Relaxed surfaces of MoN2Zr2 (I4/mmm)

Miller indices refer to the conventional cell with roughly a = 3.2 Å, c = 12.5 Å. A slab's termination, or an adsorbate's site, needn't be the most stable one. Unless it was free, the lattice is the bulk crystal's, which may come from another functional.

A (001) slab (2 Mo, 4 N and 4 Zr atoms), relaxed in PBEsol:
10
Lattice="3.2068 0 0 0 3.2068 0 0 0 25.4369" pbc="T T F"
N 0 0 7.478
Zr 1.603 1.603 7.761
Mo 0 0 9.603
Zr 1.603 1.603 11.529
N 0 0 11.692
N 1.603 1.603 13.745
Zr 0 0 13.908
Mo 1.603 1.603 15.834
Zr 0 0 17.676
N 1.603 1.603 17.959

A (110) slab (6 Mo, 12 N and 12 Zr atoms), relaxed in PBEsol:
30
Lattice="4.5352 0 0 -2.2676 6.2444 0 0 0 26.3379" pbc="T T F"
N 0 2.02 7.436
N 2.268 4.225 7.436
Zr 2.268 2.045 7.563
Zr 0 4.2 7.563
Mo 0 0 7.791
Mo 2.268 0 9.559
N 2.268 2.107 9.734
N 0 4.137 9.734
Zr 0 1.931 9.824
Zr 2.268 4.313 9.824
Zr 2.268 1.926 12.019
Zr 0 4.318 12.019
N 0 2.1 12.051
N 2.268 4.145 12.051
Mo 0 0 12.179
Mo 2.268 0 14.158
Zr 0 1.926 14.319
N 2.268 2.1 14.287
N 0 4.145 14.287
Zr 2.268 4.318 14.319
Zr 2.268 1.931 16.514
Zr 0 4.313 16.514
N 0 2.107 16.604
N 2.268 4.137 16.604
Mo 0 0 16.779
Mo 2.268 0 18.547
Zr 0 2.045 18.775
Zr 2.268 4.2 18.775
N 2.268 2.02 18.902
N 0 4.225 18.902

A (112) slab (12 Mo, 24 N and 24 Zr atoms), relaxed in PBEsol with the first 22 atoms held:
60
Lattice="6.6434 0 0 0 9.0703 0 0 0 27.7884" pbc="T T F"
Mo 5.095 0 11.763
Mo 5.095 4.535 11.763
Zr 0.267 2.268 12.422
Zr 0.267 6.803 12.422
N 0.422 0 12.478
N 0.422 4.535 12.478
Zr 2.507 0 13.235
N 2.351 2.268 13.179
Zr 2.507 4.535 13.235
N 2.351 6.803 13.179
Mo 4.321 2.268 13.894
Mo 4.321 6.803 13.894
Zr 6.136 0 14.553
N 6.292 2.268 14.61
Zr 6.136 4.535 14.553
N 6.292 6.803 14.61
N 1.577 0 15.31
N 1.577 4.535 15.31
Zr 1.733 2.268 15.367
Zr 1.733 6.803 15.367
Mo 3.547 0 16.026
Mo 3.547 4.535 16.026
Mo 6.554 0 7.975
N 1.834 0 8.109
N 2.036 4.535 8.237
Zr 1.893 2.389 8.305
Zr 1.893 6.681 8.305
N 3.889 2.28 8.931
N 3.889 6.791 8.931
Zr 3.826 0 8.978
Zr 4.058 4.535 9.111
Mo 5.838 1.971 9.501
Mo 5.838 7.099 9.501
N 1.166 2.285 10.321
Zr 0.987 4.535 10.268
N 1.166 6.785 10.321
Zr 1.074 0 10.4
N 3.133 0 11.045
N 3.1 4.535 11.028
Zr 3.279 2.263 11.148
Zr 3.279 6.807 11.148
Zr 5.364 2.263 16.641
Zr 5.364 6.807 16.641
N 5.51 0 16.743
N 5.543 4.535 16.76
Zr 0.925 0 17.388
N 0.833 2.285 17.467
Zr 1.012 4.535 17.521
N 0.833 6.785 17.467
Mo 2.805 1.971 18.287
Mo 2.805 7.099 18.287
Zr 4.585 4.535 18.677
Zr 4.817 0 18.81
N 4.753 2.28 18.857
N 4.753 6.791 18.857
Zr 0.107 2.389 19.484
Zr 0.107 6.681 19.484
N 6.607 4.535 19.551
N 0.166 0 19.679
Mo 2.089 0 19.813
